Relaxed crystal structures

EuFe4P12 (Im-3), relaxed in r2SCAN:
{"group": "Im-3", "cell": {"a": 7.79}, "sites": [["Eu", "2a", 0, 0, 0], ["Fe", "8c", 0.25, 0.25, 0.25], ["P", "24g", 0, 0.1496, 0.3527]]}

KFeF3 (Pm-3m), relaxed in r2SCAN:
{"group": "Pm-3m", "cell": {"a": 4.105}, "sites": [["K", "1b", 0.5, 0.5, 0.5], ["Fe", "1a", 0, 0, 0], ["F", "3d", 0.5, 0, 0]]}

Cs2KFeF6 (Fm-3m), relaxed in r2SCAN:
{"group": "Fm-3m", "cell": {"a": 9.038}, "sites": [["Cs", "8c", 0.25, 0.25, 0.25], ["K", "4b", 0.5, 0.5, 0.5], ["Fe", "4a", 0, 0, 0], ["F", "24e", 0.2155, 0, 0]]}

Na3Li3Fe2F12 (Ia-3d), relaxed in r2SCAN:
{"group": "Ia-3d", "cell": {"a": 12.301}, "sites": [["Na", "24c", 0.125, 0, 0.25], ["Li", "24d", 0.375, 0, 0.25], ["Fe", "16a", 0, 0, 0], ["F", "96h", -0.0303, 0.0504, 0.1463]]}

K2LiFeF6 (Fm-3m), relaxed in r2SCAN:
{"group": "Fm-3m", "cell": {"a": 7.981}, "sites": [["K", "8c", 0.25, 0.25, 0.25], ["Li", "4b", 0.5, 0.5, 0.5], ["Fe", "4a", 0, 0, 0], ["F", "24e", 0.2431, 0, 0]]}

Rb2LiFeF6 (Fm-3m), relaxed in r2SCAN:
{"group": "Fm-3m", "cell": {"a": 8.195}, "sites": [["Rb", "8c", 0.25, 0.25, 0.25], ["Li", "4b", 0.5, 0.5, 0.5], ["Fe", "4a", 0, 0, 0], ["F", "24e", 0.2385, 0, 0]]}

RbKLiFeF6 (F-43m), relaxed in r2SCAN:
{"group": "F-43m", "cell": {"a": 8.094}, "sites": [["K", "4c", 0.25, 0.25, 0.25], ["Rb", "4d", 0.75, 0.75, 0.75], ["Li", "4b", 0.5, 0.5, 0.5], ["Fe", "4a", 0, 0, 0], ["F", "24f", 0.2407, 0, 0]]}

KLiTlFeF6 (F-43m), relaxed in r2SCAN:
{"group": "F-43m", "cell": {"a": 8.121}, "sites": [["K", "4c", 0.25, 0.25, 0.25], ["Tl", "4d", 0.75, 0.75, 0.75], ["Li", "4b", 0.5, 0.5, 0.5], ["Fe", "4a", 0, 0, 0], ["F", "24f", 0.2402, 0, 0]]}

Cs2NaFeF6 (Fm-3m), relaxed in r2SCAN:
{"group": "Fm-3m", "cell": {"a": 8.715}, "sites": [["Cs", "8c", 0.25, 0.25, 0.25], ["Na", "4b", 0.5, 0.5, 0.5], ["Fe", "4a", 0, 0, 0], ["F", "24e", 0.2248, 0, 0]]}

Rb3KLi2Fe2F12 (Pn-3m), relaxed in r2SCAN:
{"group": "Pn-3m", "origin": 2, "cell": {"a": 8.143}, "sites": [["K", "2a", 0.25, 0.25, 0.25], ["Rb", "6d", 0.25, 0.75, 0.75], ["Fe", "4b", 0, 0, 0], ["Li", "4c", 0.5, 0.5, 0.5], ["F", "24k", 0.0018, 0.0018, 0.2396]]}

Rb3KLi2Fe2F12 (R3m), relaxed in r2SCAN:
{"group": "R3m", "cell": {"a": 5.827, "c": 28.5}, "sites": [["Rb", "3a", 0, 0, 0.128], ["Rb", "3a", 0, 0, 0.8735], ["K", "3a", 0, 0, 0.2825], ["Rb", "3a", 0, 0, 0.7166], ["Li", "3a", 0, 0, 0.4043], ["Li", "3a", 0, 0, 0.597], ["Fe", "3a", 0, 0, 0.0002], ["Fe", "3a", 0, 0, 0.5014], ["F", "9b", 0.1508, 0.8492, 0.4597], ["F", "9b", 0.8485, 0.1515, 0.543], ["F", "9b", 0.1741, 0.8259, 0.6283], ["F", "9b", 0.8265, 0.1735, 0.3721]]}

Rb3KLi2Fe2F12 (P4/nmm), relaxed in r2SCAN:
{"group": "P4/nmm", "origin": 2, "cell": {"a": 5.748, "c": 16.359}, "sites": [["K", "2a", 0.75, 0.25, 0], ["Rb", "2b", 0.75, 0.25, 0.5], ["Rb", "4f", 0.75, 0.25, 0.2465], ["Fe", "2c", 0.25, 0.25, 0.1204], ["Li", "2c", 0.25, 0.25, 0.3733], ["Fe", "2c", 0.25, 0.25, 0.6267], ["Li", "2c", 0.25, 0.25, 0.8813], ["F", "2c", 0.25, 0.25, 0.0019], ["F", "2c", 0.25, 0.25, 0.2397], ["F", "2c", 0.25, 0.25, 0.5073], ["F", "2c", 0.25, 0.25, 0.746], ["F", "8j", 0.4899, 0.4899, 0.1192], ["F", "8j", 0.4903, 0.4903, 0.6267]]}
